Relaxed crystal structures

NaCa3MgFeSi4O14 (P1), relaxed in r2SCAN+U:
{"group": "P1", "cell": {"a": 5.038, "b": 7.773, "c": 7.861, "alpha": 89.63, "beta": 87.92, "gamma": 89.58}, "sites": [["Na", "1a", 0.0029, -0.0083, -0.0006], ["Ca", "1a", 0.0026, 0.3395, 0.3197], ["Ca", "1a", 0.9762, 0.8305, 0.4919], ["Ca", "1a", 1.0115, 0.5249, 0.8525], ["Mg", "1a", 0.4945, 0.6722, 0.1684], ["Fe", "1a", 0.5057, 0.1903, 0.6686], ["Si", "1a", 0.4236, 0.5406, 0.5206], ["Si", "1a", 0.4494, 0.8153, 0.803], ["Si", "1a", 0.5515, 0.0387, 0.3097], ["Si", "1a", 0.5678, 0.3221, 0.0306], ["O", "1a", 0.2362, 0.0476, 0.333], ["O", "1a", 0.2529, 0.3415, 0.0369], ["O", "1a", 0.264, 0.5894, 0.3518], ["O", "1a", 0.2747, 0.3674, 0.5987], ["O", "1a", 0.3012, 0.7459, 0.9749], ["O", "1a", 0.3219, 1.004, 0.7611], ["O", "1a", 0.3155, 0.6917, 0.6551], ["O", "1a", 0.6718, 0.1646, 0.1547], ["O", "1a", 0.7054, 0.2843, 0.8419], ["O", "1a", 0.6868, 0.8542, 0.2715], ["O", "1a", 0.707, 0.1114, 0.4774], ["O", "1a", 0.73, 0.4874, 0.0969], ["O", "1a", 0.7383, 0.5281, 0.5051], ["O", "1a", 0.7663, 0.801, 0.787]]}

KNa2BaFeTi3Si4O18 (P1), relaxed in r2SCAN+U:
{"group": "P1", "cell": {"a": 5.352, "b": 7.071, "c": 10.711, "alpha": 70.6, "beta": 83.88, "gamma": 90.02}, "sites": [["K", "1a", -0.0003, -0.0049, -0.0016], ["Na", "1a", 0.237, 0.979, 0.5645], ["Na", "1a", 0.7365, 0.7205, 0.5658], ["Ba", "1a", 0.4783, 0.4364, 0.1227], ["Fe", "1a", 0.239, 0.4443, 0.5624], ["Ti", "1a", 0.0373, 0.5643, 0.8478], ["Ti", "1a", 0.4411, 0.8537, 0.2778], ["Ti", "1a", 0.7364, 0.2226, 0.5646], ["Si", "1a", 0.5265, 0.2912, 0.845], ["Si", "1a", 0.5438, 0.864, 0.8374], ["Si", "1a", 0.9351, 0.1383, 0.2915], ["Si", "1a", 0.9475, 0.5797, 0.2834], ["O", "1a", 0.0142, 0.2194, 0.6552], ["O", "1a", 0.0844, 0.6242, 0.6771], ["O", "1a", 0.2011, 0.0692, 0.2388], ["O", "1a", 0.21, 0.7029, 0.2148], ["O", "1a", 0.2668, 0.3504, 0.914], ["O", "1a", 0.2841, 0.7315, 0.891], ["O", "1a", 0.396, 0.7414, 0.448], ["O", "1a", 0.4636, 0.3154, 0.4661], ["O", "1a", 0.5224, 0.0451, 0.9018], ["O", "1a", 0.5386, 0.376, 0.6831], ["O", "1a", 0.583, 0.9619, 0.6766], ["O", "1a", 0.698, 0.0724, 0.232], ["O", "1a", 0.7081, 0.7003, 0.2231], ["O", "1a", 0.7623, 0.3614, 0.9038], ["O", "1a", 0.7799, 0.734, 0.8957], ["O", "1a", 0.8926, 0.0747, 0.4513], ["O", "1a", 0.935, 0.5019, 0.4442], ["O", "1a", 0.9549, 0.3875, 0.2261]]}

Li4Mn3Fe(BO3)4 (P1), relaxed in r2SCAN+U:
{"group": "P1", "cell": {"a": 5.164, "b": 5.181, "c": 10.282, "alpha": 90.78, "beta": 90.65, "gamma": 119.78}, "sites": [["Li", "1a", 0, 0, 0], ["Li", "1a", 0.0144, 0.9914, 0.4994], ["Li", "1a", 0.6736, 0.6862, 0.7478], ["Li", "1a", 0.6961, 0.66, 0.2489], ["Mn", "1a", 0.3443, 0.6652, 0.0327], ["Mn", "1a", 0.3473, 0.0139, 0.7825], ["Mn", "1a", 0.6824, 0.3347, 0.5308], ["Fe", "1a", 0.0333, 0.3321, 0.2829], ["B", "1a", 0.0089, 0.339, 0.7899], ["B", "1a", 0.3494, 0.6724, 0.5387], ["B", "1a", 0.3502, 0.9983, 0.2895], ["B", "1a", 0.6831, 0.333, 0.0422], ["O", "1a", 0.0732, 0.9739, 0.3042], ["O", "1a", 0.1072, 0.4059, 0.4971], ["O", "1a", 0.2831, 0.5892, 0.8193], ["O", "1a", 0.3126, 0.9148, 0.5688], ["O", "1a", 0.3711, 0.7526, 0.2514], ["O", "1a", 0.4167, 0.0912, -0.0006], ["O", "1a", 0.6052, 0.2683, 0.3166], ["O", "1a", 0.6261, 0.6998, 0.554], ["O", "1a", 0.71, 0.6092, 0.0568], ["O", "1a", 0.7719, 0.3727, 0.7483], ["O", "1a", 0.9269, 0.2979, 0.0721], ["O", "1a", 0.9757, 0.0615, 0.8055]]}

Sr2FeAl3O8 (P21), relaxed in r2SCAN+U:
{"group": "P2_1", "cell": {"a": 5.251, "b": 8.865, "c": 8.473, "beta": 93.91}, "sites": [["Sr", "2a", 0.194, 0, 0.0315], ["Sr", "2a", 0.2528, 0.0095, 0.4869], ["Fe", "2a", 0.2941, 0.3362, 0.8093], ["Al", "2a", 0.1934, 0.6746, 0.3257], ["Al", "2a", 0.2166, 0.6808, 0.7104], ["Al", "2a", 0.2759, 0.3485, 0.205], ["O", "2a", 0.0503, 0.8009, 0.8318], ["O", "2a", 0.0933, 0.4981, 0.7323], ["O", "2a", 0.0995, 0.1588, 0.7888], ["O", "2a", 0.1118, 0.7296, 0.5155], ["O", "2a", 0.3414, 0.4977, 0.3378], ["O", "2a", 0.365, 0.4044, 0.0172], ["O", "2a", 0.3834, 0.8247, 0.268], ["O", "2a", 0.4471, 0.1833, 0.2643]]}

Li2ZnSiO4 (Pmn21), relaxed in r2SCAN+U:
{"group": "Pmn2_1", "cell": {"a": 6.073, "b": 5.366, "c": 4.938}, "sites": [["Li", "4b", 0.2485, 0.1672, 0], ["Zn", "2a", 0, 0.3391, 0.5022], ["Si", "2a", 0, 0.6723, 0.0066], ["O", "2a", 0, 0.3826, 0.9004], ["O", "2a", 0, 0.6738, 0.3375], ["O", "4b", 0.22, 0.8187, 0.8968]]}

Li2FeSiO4 (Pmn21), relaxed in r2SCANh:
{"group": "Pmn2_1", "cell": {"a": 6.258, "b": 5.286, "c": 4.907}, "sites": [["Li", "4b", 0.2504, 0.1681, 0], ["Fe", "2a", 0, 0.3211, 0.4931], ["Si", "2a", 0, 0.6676, 0.0089], ["O", "2a", 0, 0.3717, 0.9104], ["O", "2a", 0, 0.6775, 0.3408], ["O", "4b", 0.2142, 0.8126, 0.8988]]}

CaLaFeTaO6 (Pc), relaxed in r2SCAN+U:
{"group": "Pc", "cell": {"a": 5.588, "b": 5.774, "c": 9.545, "beta": 125.11}, "sites": [["Ca", "2a", 0, 0.1927, 0], ["La", "2a", 0.469, 0.3012, 0.4962], ["Fe", "2a", 0.2345, 0.2504, 0.7487], ["Ta", "2a", 0.7323, 0.2462, 0.2466], ["O", "2a", 0.0659, 0.0559, 0.2953], ["O", "2a", 0.3962, 0.4349, 0.1995], ["O", "2a", 0.4934, 0.0354, 0.6987], ["O", "2a", 0.5884, 0.2763, 0.0026], ["O", "2a", 0.8873, 0.2175, 0.4938], ["O", "2a", 0.9688, 0.4657, 0.7997]]}

NaCaMgFeSi4O12 (C2), relaxed in r2SCAN+U:
{"group": "C2", "cell": {"a": 9.717, "b": 8.857, "c": 5.277, "beta": 106.75}, "sites": [["Na", "2a", 0, -0.0003, 0], ["Ca", "2b", 0, 0.601, 0.5], ["Mg", "2a", 0, 0.3911, 0], ["Fe", "2b", 0, 0.1984, 0.5], ["Si", "4c", 0.2112, 0.8909, 0.515], ["Si", "4c", 0.2117, 0.7075, 0.0199], ["O", "4c", 0.115, 0.2169, 0.882], ["O", "4c", 0.1152, 0.3836, 0.3974], ["O", "4c", 0.1382, 0.548, 0.9336], ["O", "4c", 0.1408, 0.0541, 0.4404], ["O", "4c", 0.1465, 0.7832, 0.2491], ["O", "4c", 0.1509, 0.8117, 0.7453]]}

Li2FeScSi4O12 (C2), relaxed in r2SCAN+U:
{"group": "C2", "cell": {"a": 9.723, "b": 8.854, "c": 5.328, "beta": 110.26}, "sites": [["Li", "2a", 0, 0.0048, 0], ["Li", "2b", 0, 0.5, 0.5], ["Fe", "2a", 0, 0.3576, 0], ["Sc", "2b", 0, 0.1479, 0.5], ["Si", "4c", 0.2009, 0.6607, 0.9775], ["Si", "4c", 0.2013, 0.8368, 0.4809], ["O", "4c", 0.1189, 0.3366, 0.3955], ["O", "4c", 0.1199, 0.1666, 0.9108], ["O", "4c", 0.1286, 0.4954, 0.9073], ["O", "4c", 0.1299, 1.0006, 0.4049], ["O", "4c", 0.1422, 0.7568, 0.7], ["O", "4c", 0.1474, 0.7381, 0.2055]]}

Na2FeAlSi4O12 (C2), relaxed in r2SCAN+U:
{"group": "C2", "cell": {"a": 9.547, "b": 8.676, "c": 5.275, "beta": 107.69}, "sites": [["Na", "2a", 0, 0, 0], ["Na", "2b", 0, 0.5987, 0.5], ["Fe", "2a", 0, 0.3961, 0], ["Al", "2b", 0, 0.2011, 0.5], ["Si", "4c", 0.2077, 0.891, 0.5142], ["Si", "4c", 0.211, 0.7084, 0.0212], ["O", "4c", 0.11, 0.2179, 0.8687], ["O", "4c", 0.1133, 0.3734, 0.3969], ["O", "4c", 0.136, 0.0584, 0.4504], ["O", "4c", 0.1442, 0.5392, 0.952], ["O", "4c", 0.1436, 0.7904, 0.2378], ["O", "4c", 0.1507, 0.8061, 0.7422]]}

Li2FeSiO4 (Pmn21), relaxed in r2SCAN:
{"group": "Pmn2_1", "cell": {"a": 6.261, "b": 5.294, "c": 4.924}, "sites": [["Li", "4b", 0.2506, 0.168, 0], ["Fe", "2a", 0, 0.3203, 0.4937], ["Si", "2a", 0, 0.6662, 0.0085], ["O", "2a", 0, 0.3705, 0.909], ["O", "2a", 0, 0.6757, 0.3402], ["O", "4b", 0.2145, 0.8122, 0.8987]]}

Sr2FeAl3O8 (P21), relaxed in r2SCAN:
{"group": "P2_1", "cell": {"a": 5.243, "b": 8.862, "c": 8.476, "beta": 93.86}, "sites": [["Sr", "2a", 0.195, 0, 0.0318], ["Sr", "2a", 0.2526, 0.0098, 0.4871], ["Fe", "2a", 0.2932, 0.3364, 0.8098], ["Al", "2a", 0.194, 0.675, 0.3253], ["Al", "2a", 0.2177, 0.6809, 0.7101], ["Al", "2a", 0.2747, 0.3487, 0.2052], ["O", "2a", 0.0521, 0.8016, 0.8312], ["O", "2a", 0.0938, 0.4981, 0.7322], ["O", "2a", 0.0993, 0.1594, 0.7892], ["O", "2a", 0.113, 0.7297, 0.5152], ["O", "2a", 0.3416, 0.498, 0.3376], ["O", "2a", 0.3634, 0.4044, 0.017], ["O", "2a", 0.3844, 0.8252, 0.2675], ["O", "2a", 0.4456, 0.1834, 0.2644]]}
